Relaxed surfaces of NaAlF4 (Cmcm)

Miller indices refer to the conventional cell with roughly a = 3.6 Å, b = 14.8 Å, c = 5.2 Å. A slab's termination, or an adsorbate's site, needn't be the most stable one. Unless it was free, the lattice is the bulk crystal's, which may come from another functional.

A (010) slab (4 Al, 16 F and 4 Na atoms), relaxed in r2SCAN+rVV10:
24
Lattice="3.6169 0 0 0 5.2274 0 0 0 27.9885" pbc="T T F"
Na 0 1.307 7.772
F 1.808 2.647 7.784
F 1.808 5.194 7.784
Al 1.808 3.921 8.991
F 0 3.921 9.087
F 1.808 2.614 10.291
F 1.808 5.227 10.291
F 0 1.307 11.494
Al 1.808 1.307 11.562
F 1.808 0.063 12.824
F 1.808 2.55 12.824
Na 0 3.921 13.173
Na 1.808 1.307 14.816
F 0 2.677 15.164
F 0 5.164 15.164
Al 0 3.921 16.427
F 1.808 3.921 16.495
F 0 0.001 17.697
F 0 2.613 17.697
F 1.808 1.307 18.902
Al 0 1.307 18.997
F 0 0.034 20.205
F 0 2.58 20.205
Na 1.808 3.921 20.217
